Relaxed structures from a DFT study of SiBr4 adsorbed on β-Si3N4(0001) with 6.0 NH2 and 6.0 NH per nm²

They can include metastable forms and reference structures, such as a clean host or a free molecule. Learned potentials proposed many of the starting structures, and made any amorphous part.

A slab (Br4H45N69Si46), relaxed in r2SCAN+rVV10 with the first 60 atoms held:
164
Lattice="13.1581 0 0 -6.5791 11.3953 0 0 0 30" pbc="T T F"
H 10.907 0.976 5
H 6.859 1.361 5
H 1.971 1.461 5
H 4.328 4.775 5
H 0.28 5.159 5
H 8.55 5.26 5
H -2.251 8.573 5
H 6.859 8.957 5
H 1.971 9.058 5
H 4.546 1.866 5.36
H -0.657 2.727 5.36
H 9.268 3.005 5.359
H -2.033 5.664 5.36
H 5.922 6.525 5.36
H 2.689 6.803 5.359
H 4.546 9.463 5.36
H -0.657 10.323 5.36
H -3.89 10.602 5.359
N 8.772 0 6.197
Si 10.487 0.212 6.197
Si 7.731 1.379 6.197
Si 1.52 2.207 6.197
N -0.203 2.392 6.197
N 4.609 2.426 6.197
N 8.752 2.779 6.197
N 2.193 3.798 6.197
Si 3.908 4.011 6.197
Si 1.152 5.177 6.197
Si 8.099 6.006 6.197
N -1.97 6.225 6.197
N 6.376 6.191 6.197
N 2.173 6.577 6.197
N -4.386 7.597 6.197
Si -2.672 7.809 6.197
Si 7.731 8.975 6.197
Si 1.52 9.804 6.197
N -0.203 9.989 6.197
N 4.609 10.023 6.197
N -4.406 10.375 6.197
N 4.386 0 7.649
N 10.985 1.02 7.649
N 1.97 1.372 7.649
N 6.782 1.406 7.649
Si 5.059 1.591 7.649
Si -1.152 2.42 7.649
Si 9.251 3.586 7.649
N -2.193 3.799 7.649
N 4.406 4.818 7.649
N 0.203 5.205 7.649
N 8.549 5.171 7.649
Si -1.52 5.389 7.649
Si 5.427 6.218 7.649
Si 2.672 7.384 7.649
N 4.386 7.597 7.649
N -2.173 8.617 7.649
N 1.97 8.969 7.649
N 6.782 9.003 7.649
Si 5.059 9.188 7.649
Si -1.152 10.017 7.649
Si -3.908 11.183 7.649
N 8.772 0 9.13
Si 10.492 0.2 9.102
Si 7.738 1.39 9.102
Si 1.505 2.208 9.102
N -0.22 2.392 9.095
N 4.618 2.413 9.095
N 8.759 2.793 9.095
N 2.193 3.798 9.131
Si 3.914 3.999 9.102
Si 1.158 5.189 9.102
Si 8.085 6.006 9.103
N -1.962 6.211 9.095
N 6.359 6.19 9.096
N 2.181 6.591 9.096
N -4.386 7.596 9.13
Si -2.665 7.797 9.102
Si 7.739 8.987 9.1
Si 1.506 9.804 9.102
N -0.219 9.987 9.095
N 4.617 10.01 9.095
N -4.398 10.389 9.093
N 10.988 1.003 10.555
N 1.951 1.375 10.556
N 6.795 1.42 10.556
Si 5.076 1.584 10.554
Si -1.165 2.408 10.556
Si 9.244 3.602 10.558
N 10.964 3.799 10.649
N 4.41 4.801 10.557
N 0.216 5.217 10.557
N 8.528 5.175 10.559
Si -1.505 5.385 10.558
Si 5.415 6.208 10.558
Si 2.667 7.401 10.558
N -2.167 8.598 10.557
N 1.952 8.973 10.557
N 6.795 9.016 10.553
Si 5.075 9.185 10.558
Si -1.163 10.003 10.556
Si -3.91 11.199 10.553
N -2.191 11.394 10.645
N 4.386 7.598 10.652
N -0.161 2.416 11.939
N 4.559 2.446 11.936
N 8.751 2.726 11.94
N 6.418 6.22 11.944
N -2.016 6.25 11.94
N 2.175 6.52 11.938
N -0.158 10.014 11.939
N 4.566 10.053 11.94
N -4.4 10.322 11.934
Si 10.476 0.228 12.019
Si 7.723 1.363 12.02
Si 1.533 2.204 12.02
Si 3.893 4.018 12.013
Si 1.143 5.158 12.021
Si 8.114 6.008 12.022
Si -2.682 7.823 12.02
Si 7.728 8.962 12.012
Si 1.536 9.806 12.02
N 8.772 0 12.183
N 2.19 3.794 12.182
N -4.386 7.597 12.179
H 4.14 1.812 12.616
H 9.507 2.683 12.623
H -0.501 3.091 12.623
H -2.432 5.619 12.624
H 2.925 6.483 12.626
H 6.082 6.901 12.625
H 4.16 9.42 12.629
H -3.644 10.277 12.617
H -0.5 10.688 12.623
N 10.908 1.136 13.426
N 6.721 1.29 13.427
N 2.093 1.373 13.429
N 4.343 4.901 13.436
N 0.145 5.089 13.43
N 8.672 5.181 13.434
N -2.248 8.725 13.429
N 6.735 8.902 13.423
N 2.097 8.974 13.427
H 5.33 5.098 13.54
H 1.784 0.421 13.563
H 11.888 1.329 13.574
H 6.052 2.035 13.562
H 8.36 4.23 13.568
H -0.522 5.835 13.567
H 1.772 8.029 13.574
H -1.27 8.927 13.576
H 6.084 9.662 13.561
H 10.461 0.815 14.274
H 7.213 1.073 14.282
H 2.025 1.907 14.284
H 3.969 4.491 14.282
H 0.641 4.874 14.284
H 8.589 5.719 14.287
H -2.697 8.416 14.28
H 7.259 8.711 14.267
H 2.067 9.514 14.281
Br 4.447 7.25 15.684
Br 5.435 10.611 16.463
Br 7.714 7.903 16.998
Si 5.588 8.498 17.061
Br 4.855 8.274 19.118
